Relaxed surfaces of RuOsB2 (P-6m2)

Miller indices refer to the conventional cell with roughly a = 2.9 Å, c = 5.7 Å. A slab's termination, or an adsorbate's site, needn't be the most stable one. Unless it was free, the lattice is the bulk crystal's, which may come from another functional.

A (10-10) slab (8 B, 4 Os and 4 Ru atoms), relaxed in r2SCAN with the first 8 atoms held:
16
Lattice="2.8706 0 0 0 5.7102 0 0 0 22.7068" pbc="T T F"
Ru 0 0 6.059
Os 0 2.855 6.084
B 1.435 1.413 6.715
B 1.435 4.298 6.715
Ru 1.435 0 8.446
Os 1.435 2.855 8.446
B 0 1.419 9.275
B 0 4.292 9.275
Ru 0 0 10.933
Os 0 2.855 10.936
B 1.435 1.417 11.751
B 1.435 4.293 11.751
Ru 1.435 0 13.46
Os 1.435 2.855 13.465
B 0 1.42 14.128
B 0 4.29 14.128

A (10-10) slab with H2O added as an adsorbate (24 B, 2 H, 1 O, 12 Os and 12 Ru atoms), relaxed in r2SCAN with the first 24 atoms held:
51
Lattice="2.8706 5.7102 0 -5.7413 5.7102 0 0 0 22.7068" pbc="T T F"
B 0 1.421 6.074
B -2.871 4.29 6.074
B 0 4.29 6.074
B -2.871 7.131 6.074
B 0 7.131 6.074
B -2.871 10 6.074
Os -1.435 2.855 6.738
Os 1.435 2.855 6.738
Ru -4.306 5.71 6.743
Ru -1.435 5.71 6.743
Ru 1.435 5.71 6.743
Os -1.435 8.565 6.738
B -4.306 4.292 8.446
B -1.435 4.292 8.446
B 1.435 4.292 8.446
B -4.306 7.129 8.446
B -1.435 7.129 8.446
B 1.435 7.129 8.446
Ru 0 0 9.275
Os -2.871 2.855 9.275
Os 0 2.855 9.275
Ru -2.871 5.71 9.275
Ru 0 5.71 9.275
Os -2.871 8.565 9.275
B 0.002 1.419 10.939
B -2.869 4.287 10.938
B 0 4.292 10.939
B -2.869 7.128 10.938
B -0.001 7.133 10.938
B -2.869 10.002 10.939
Os -1.436 2.854 11.76
Ru -4.302 5.709 11.755
Ru -1.435 5.71 11.758
Ru 1.436 5.711 11.756
Os -4.302 8.565 11.754
Os -1.434 8.566 11.762
B -4.285 4.296 13.495
B -1.447 4.285 13.488
B 1.439 4.304 13.492
B -4.299 7.119 13.49
B -1.418 7.134 13.487
B 1.423 7.121 13.497
Os 0.014 2.846 14.103
Ru -5.738 5.713 14.134
Ru -2.859 5.73 14.139
Ru -0.006 5.685 14.14
Os -2.879 8.575 14.107
Os 0 8.564 14.16
O -2.654 2.821 16.406
H 0.793 7.763 16.541
H -2.089 3.593 16.56

A (10-10) slab with H2O added as an adsorbate (24 B, 2 H, 1 O, 12 Os and 12 Ru atoms), relaxed in r2SCAN with the first 24 atoms held:
51
Lattice="2.8706 5.7102 0 -5.7413 5.7102 0 0 0 22.7068" pbc="T T F"
B 0 1.421 6.074
B -2.871 4.29 6.074
B 0 4.29 6.074
B -2.871 7.131 6.074
B 0 7.131 6.074
B -2.871 10 6.074
Os -1.435 2.855 6.738
Os 1.435 2.855 6.738
Ru -4.306 5.71 6.743
Ru -1.435 5.71 6.743
Ru 1.435 5.71 6.743
Os -1.435 8.565 6.738
B -4.306 4.292 8.446
B -1.435 4.292 8.446
B 1.435 4.292 8.446
B -4.306 7.129 8.446
B -1.435 7.129 8.446
B 1.435 7.129 8.446
Ru 0 0 9.275
Os -2.871 2.855 9.275
Os 0 2.855 9.275
Ru -2.871 5.71 9.275
Ru 0 5.71 9.275
Os -2.871 8.565 9.275
B 0.001 1.427 10.939
B -2.871 4.285 10.939
B -0.001 4.291 10.939
B -2.871 7.134 10.94
B 0.001 7.129 10.939
B -2.868 9.996 10.939
Os -1.436 2.856 11.753
Os 1.436 2.856 11.753
Ru -4.304 5.711 11.758
Ru -1.433 5.711 11.764
Ru 1.433 5.709 11.759
Os -1.433 8.564 11.753
B -4.302 4.286 13.492
B -1.414 4.291 13.482
B 1.415 4.28 13.492
B -4.303 7.137 13.493
B -1.416 7.138 13.493
B 1.415 7.128 13.479
Os -0.008 2.826 14.142
Os -2.86 2.878 14.138
Ru -2.871 5.719 14.117
Os -2.872 8.57 14.129
Ru -2.869 11.413 14.109
Ru -0.001 5.71 14.167
O 0.241 5.698 16.411
H 0.789 4.911 16.549
H 0.826 6.457 16.557

A (10-10) slab with H2O added as an adsorbate (24 B, 2 H, 1 O, 12 Os and 12 Ru atoms), relaxed in r2SCAN with the first 24 atoms held:
51
Lattice="2.8706 5.7102 0 -5.7413 5.7102 0 0 0 22.7068" pbc="T T F"
Ru 0 0 6.059
Os -2.871 2.855 6.084
Os 0 2.855 6.084
Ru -2.871 5.71 6.059
Ru 0 5.71 6.059
Os -2.871 8.565 6.084
B -4.306 4.298 6.715
B -1.435 4.298 6.715
B 1.435 4.298 6.715
B -4.306 7.123 6.715
B -1.435 7.123 6.715
B 1.435 7.123 6.715
Os -1.435 2.855 8.446
Os 1.435 2.855 8.446
Ru -4.306 5.71 8.446
Ru -1.435 5.71 8.446
Ru 1.435 5.71 8.446
Os -1.435 8.565 8.446
B 0 1.419 9.275
B -2.871 4.292 9.275
B 0 4.292 9.275
B -2.871 7.129 9.275
B 0 7.129 9.275
B -2.871 10.002 9.275
Ru -0.001 0.002 10.935
Os 0 2.854 10.941
Ru -2.871 5.711 10.932
Ru 0.001 5.711 10.929
Os -2.871 8.565 10.935
Os 0 8.564 10.936
B -4.307 4.287 11.749
B -1.434 4.295 11.744
B 1.435 4.294 11.747
B -4.307 7.132 11.762
B -1.436 7.13 11.751
B 1.437 7.13 11.761
Ru -1.431 5.711 13.449
Os -1.431 2.85 13.465
Ru -4.31 5.704 13.455
Ru 1.435 5.708 13.457
Os -1.439 8.55 13.457
Os -4.306 8.554 13.466
B -2.871 4.287 14.066
B 0.006 4.274 14.114
B -2.885 7.12 14.133
B 0.015 7.124 14.131
B -2.877 10.006 14.095
B 0 1.463 14.385
O 0.009 1.298 15.989
H -4.966 6.419 16.14
H 2.079 6.476 16.164

A (10-10) slab with NH3 added as an adsorbate (24 B, 3 H, 1 N, 12 Os and 12 Ru atoms), relaxed in r2SCAN with the first 24 atoms held:
52
Lattice="2.8706 5.7102 0 -5.7413 5.7102 0 0 0 22.7068" pbc="T T F"
B 0 1.421 6.074
B -2.871 4.29 6.074
B 0 4.29 6.074
B -2.871 7.131 6.074
B 0 7.131 6.074
B -2.871 10 6.074
Os -1.435 2.855 6.738
Os 1.435 2.855 6.738
Ru -4.306 5.71 6.743
Ru -1.435 5.71 6.743
Ru 1.435 5.71 6.743
Os -1.435 8.565 6.738
B -4.306 4.292 8.446
B -1.435 4.292 8.446
B 1.435 4.292 8.446
B -4.306 7.129 8.446
B -1.435 7.129 8.446
B 1.435 7.129 8.446
Ru 0 0 9.275
Os -2.871 2.855 9.275
Os 0 2.855 9.275
Ru -2.871 5.71 9.275
Ru 0 5.71 9.275
Os -2.871 8.565 9.275
B -0.001 1.416 10.939
B -2.87 4.294 10.939
B -0.002 4.293 10.939
B -2.872 7.135 10.94
B 0.002 7.127 10.939
B -2.869 9.996 10.94
Os -1.436 2.855 11.756
Os 1.432 2.856 11.757
Ru -4.306 5.711 11.759
Ru -1.437 5.712 11.756
Ru 1.437 5.708 11.756
Os -1.432 8.565 11.758
B -1.439 4.305 13.492
B 1.461 4.292 13.496
B -4.289 7.139 13.484
B -1.454 7.123 13.498
B 1.439 7.117 13.492
B -1.455 9.99 13.486
Ru 0.011 0.027 14.141
Os -2.857 2.844 14.106
Os -0.012 2.868 14.106
Ru -2.882 5.683 14.139
Ru 0.001 5.709 14.132
Os -2.87 8.562 14.179
N -2.829 8.499 16.354
H -2.112 7.847 16.659
H -3.728 8.191 16.711
H -2.619 9.416 16.734

A (10-10) slab with NH3 added as an adsorbate (24 B, 3 H, 1 N, 12 Os and 12 Ru atoms), relaxed in r2SCAN with the first 24 atoms held:
52
Lattice="2.8706 5.7102 0 -5.7413 5.7102 0 0 0 22.7068" pbc="T T F"
Ru 0 0 6.059
Os -2.871 2.855 6.084
Os 0 2.855 6.084
Ru -2.871 5.71 6.059
Ru 0 5.71 6.059
Os -2.871 8.565 6.084
B -4.306 4.298 6.715
B -1.435 4.298 6.715
B 1.435 4.298 6.715
B -4.306 7.123 6.715
B -1.435 7.123 6.715
B 1.435 7.123 6.715
Os -1.435 2.855 8.446
Os 1.435 2.855 8.446
Ru -4.306 5.71 8.446
Ru -1.435 5.71 8.446
Ru 1.435 5.71 8.446
Os -1.435 8.565 8.446
B 0 1.419 9.275
B -2.871 4.292 9.275
B 0 4.292 9.275
B -2.871 7.129 9.275
B 0 7.129 9.275
B -2.871 10.002 9.275
Os 0 2.854 10.936
Ru -5.74 5.711 10.929
Ru -2.871 5.712 10.933
Ru -0.001 5.711 10.932
Os -2.87 8.564 10.942
Os -0.001 8.565 10.935
B -4.306 4.295 11.747
B -1.437 4.288 11.748
B 1.437 4.296 11.745
B 1.435 7.13 11.75
B -4.304 7.129 11.763
B -1.438 7.131 11.762
Ru 1.44 5.715 13.449
Os -1.44 2.841 13.454
Ru -4.305 5.71 13.454
Ru -1.442 5.704 13.451
Os -4.301 8.562 13.465
Os -1.435 8.554 13.466
B 0.017 1.419 14.127
B -2.878 4.3 14.096
B -0.002 4.29 14.054
B -0.016 7.122 14.128
B -2.862 9.985 14.109
B -2.871 7.162 14.426
N -2.873 7.097 16.03
H -3.71 6.61 16.345
H -2.048 6.592 16.349
H -2.866 8.041 16.41

A (10-10) slab with NH3 added as an adsorbate (24 B, 3 H, 1 N, 12 Os and 12 Ru atoms), relaxed in r2SCAN with the first 24 atoms held:
52
Lattice="2.8706 5.7102 0 -5.7413 5.7102 0 0 0 22.7068" pbc="T T F"
B 0 1.421 6.074
B -2.871 4.29 6.074
B 0 4.29 6.074
B -2.871 7.131 6.074
B 0 7.131 6.074
B -2.871 10 6.074
Os -1.435 2.855 6.738
Os 1.435 2.855 6.738
Ru -4.306 5.71 6.743
Ru -1.435 5.71 6.743
Ru 1.435 5.71 6.743
Os -1.435 8.565 6.738
B -4.306 4.292 8.446
B -1.435 4.292 8.446
B 1.435 4.292 8.446
B -4.306 7.129 8.446
B -1.435 7.129 8.446
B 1.435 7.129 8.446
Ru 0 0 9.275
Os -2.871 2.855 9.275
Os 0 2.855 9.275
Ru -2.871 5.71 9.275
Ru 0 5.71 9.275
Os -2.871 8.565 9.275
B 0.001 1.416 10.94
B -2.868 4.285 10.94
B -0.002 4.282 10.94
B -2.869 7.139 10.939
B -0.003 7.135 10.94
B -2.872 10.004 10.941
Os -1.434 2.853 11.753
Os 1.435 2.855 11.754
Ru -4.306 5.71 11.758
Ru -1.436 5.71 11.759
Ru 1.435 5.711 11.759
Os -1.436 8.567 11.753
B -1.407 1.425 13.495
B -1.434 4.285 13.495
B 1.462 4.296 13.48
B -4.33 7.127 13.482
B -1.438 7.138 13.496
B -1.459 9.991 13.494
Os -2.87 2.854 14.127
Os 0.011 2.886 14.141
Ru -2.871 5.698 14.113
Ru 0.001 5.723 14.112
Os -2.881 8.535 14.143
Ru -5.74 5.71 14.185
N -5.635 5.722 16.362
H -5.166 6.572 16.658
H -2.239 10.629 16.691
H 2.05 5.698 16.772
